Relaxed crystal structures

Cs12Sn2Sb6O (P-3m1), relaxed in r2SCAN+rVV10:
{"group": "P-3m1", "cell": {"a": 12.641, "c": 6.52}, "sites": [["Cs", "6i", 0.112, 0.888, 0.2307], ["Cs", "6i", 0.4534, 0.5466, 0.2508], ["Sn", "2d", "1/3", "2/3", 0.7504], ["Sb", "6i", 0.2089, 0.7911, 0.7468], ["O", "1a", 0, 0, 0]]}

Cs3SbSe3 (P213), relaxed in r2SCAN+rVV10:
{"group": "P2_13", "cell": {"a": 10.542}, "sites": [["Cs", "4a", 0.0619, 0.0619, 0.0619], ["Cs", "4a", 0.5688, 0.5688, 0.5688], ["Cs", "4a", 0.8208, 0.8208, 0.8208], ["Sb", "4a", 0.2788, 0.2788, 0.2788], ["Se", "12b", 0.0469, 0.2558, 0.3516]]}

Cs3SbSe3 (P213), relaxed in PBEsol:
{"group": "P2_13", "cell": {"a": 10.533}, "sites": [["Cs", "4a", 0.0616, 0.0616, 0.0616], ["Cs", "4a", 0.5671, 0.5671, 0.5671], ["Cs", "4a", 0.825, 0.825, 0.825], ["Sb", "4a", 0.2763, 0.2763, 0.2763], ["Se", "12b", 0.044, 0.2556, 0.349]]}

Cs3SbSe4 (I-43m), relaxed in r2SCAN+rVV10:
{"group": "I-43m", "cell": {"a": 8.592}, "sites": [["Cs", "6b", 0, 0.5, 0.5], ["Sb", "2a", 0, 0, 0], ["Se", "8c", 0.1684, 0.1684, 0.1684]]}

Cs3SbSe4 (Cmc21), relaxed in r2SCAN+rVV10:
{"group": "Cmc2_1", "cell": {"a": 11.647, "b": 12.858, "c": 8.547}, "sites": [["Cs", "4a", 0, 0.1912, 0.515], ["Cs", "8b", 0.2836, 0.0361, 1.0023], ["Sb", "4a", 0, 0.2573, 0.0083], ["Se", "4a", 0, 0.3944, 0.2147], ["Se", "4a", 0, 0.0826, 0.1364], ["Se", "8b", 0.1754, 0.2757, 0.8434]]}

Cs3SbOSe3 (Cmc21), relaxed in r2SCAN+rVV10:
{"group": "Cmc2_1", "cell": {"a": 11.799, "b": 11.86, "c": 8.171}, "sites": [["Cs", "4a", 0, 0.1458, 0.48], ["Cs", "8b", 0.2696, 0.0231, 0.054], ["Sb", "4a", 0, 0.2407, 0.008], ["Se", "4a", 0, 0.3854, 0.2305], ["O", "4a", 0, 0.0964, 0.1058], ["Se", "8b", 0.1721, 0.2549, 0.8316]]}

Cs3SbSe4 (P21/m), relaxed in r2SCAN+rVV10:
{"group": "P2_1/m", "cell": {"a": 7.568, "b": 11.41, "c": 7.694, "beta": 98.21}, "sites": [["Cs", "2e", 0.3631, 0.25, 0.4099], ["Cs", "4f", 0.7795, 0.4989, 0.1824], ["Sb", "2e", 0.758, 0.25, 0.819], ["Se", "2e", 0.0335, 0.25, 0.0346], ["Se", "2e", 0.4887, 0.25, 0.9696], ["Se", "4f", 0.7397, 0.4312, 0.6401]]}

Cs3SbSe4 (R3c), relaxed in r2SCAN+rVV10:
{"group": "R3c", "cell": {"a": 12.651, "c": 13.754}, "sites": [["Cs", "18b", 0.0105, 0.4543, 0], ["Sb", "6a", 0, 0, 0.0101], ["Se", "6a", 0, 0, 0.3297], ["Se", "18b", 0.0767, 0.2127, 0.0702]]}

CsSnSb (Pnma), relaxed in r2SCAN+rVV10:
{"group": "Pnma", "cell": {"a": 10.178, "b": 7.939, "c": 13.184}, "sites": [["Cs", "4c", 0.032, 0.25, 0.6813], ["Cs", "4c", 0.8064, 0.25, 0.0888], ["Sb", "4c", 0.4026, 0.25, 0.1038], ["Sb", "4c", 0.1869, 0.25, 0.9616], ["Sn", "8d", 0.1633, 0.0658, 0.1495]]}

Cs3Sn2Sb2Br (I4cm), relaxed in r2SCAN+rVV10:
{"group": "I4cm", "cell": {"a": 9.889, "c": 14.544}, "sites": [["Cs", "4a", 0, 0, 0.25], ["Cs", "8c", 0.6869, 0.1869, -0.0083], ["Sn", "8c", 0.1061, 0.6061, 0.1756], ["Sb", "8c", 0.1031, 0.6031, 0.8129], ["Br", "4a", 0, 0, 0.0008]]}

CsSnSb (Pnma), relaxed in r2SCAN+rVV10:
{"group": "Pnma", "cell": {"a": 10.518, "b": 7.62, "c": 13.643}, "sites": [["Cs", "4c", 0.0149, 0.25, 0.7026], ["Cs", "4c", 0.8446, 0.25, 0.1027], ["Sn", "4c", 0.4283, 0.25, 0.0842], ["Sn", "4c", 0.2016, 0.25, 0.959], ["Sb", "8d", 0.1982, 0.0642, 0.1433]]}

CsSnSb (P212121), relaxed in r2SCAN+rVV10:
{"group": "P2_12_12_1", "cell": {"a": 10.247, "b": 7.66, "c": 13.706}, "sites": [["Cs", "4a", 0.0256, 0.2452, 0.9357], ["Cs", "4a", 0.8045, 0.2491, 0.3598], ["Sb", "4a", 0.4016, 0.2515, 0.3399], ["Sn", "4a", 0.1804, 0.249, 0.2039], ["Sn", "4a", 0.1641, 0.0633, 0.3875], ["Sb", "4a", 0.1711, 0.4438, 0.3831]]}

Cs3Sn2Sb2Br (Fmmm), relaxed in r2SCAN:
{"group": "Fmmm", "cell": {"a": 14.497, "b": 13.986, "c": 14.75}, "sites": [["Cs", "8f", 0.25, 0.25, 0.25], ["Cs", "8g", 0.3175, 0, 0], ["Cs", "8h", 0, 0.1928, 0], ["Sn", "16n", 0.1023, 0, 0.1762], ["Sb", "16m", 0, 0.1024, 0.3131], ["Br", "8e", 0.25, 0.25, 0]]}

Cs6Sb2Se7 (R3), relaxed in r2SCAN+rVV10:
{"group": "R3", "cell": {"a": 12.855, "c": 13.214}, "sites": [["Cs", "9b", -0.004, 0.4376, 0], ["Cs", "9b", 0.5496, 0.9816, 0.4965], ["Sb", "3a", 0, 0, 0.0144], ["Sb", "3a", 0, 0, 0.4849], ["Se", "3a", 0, 0, 0.8269], ["Se", "9b", 0.072, 0.2079, 0.0788], ["Se", "9b", 0.7943, 0.9344, 0.5646]]}
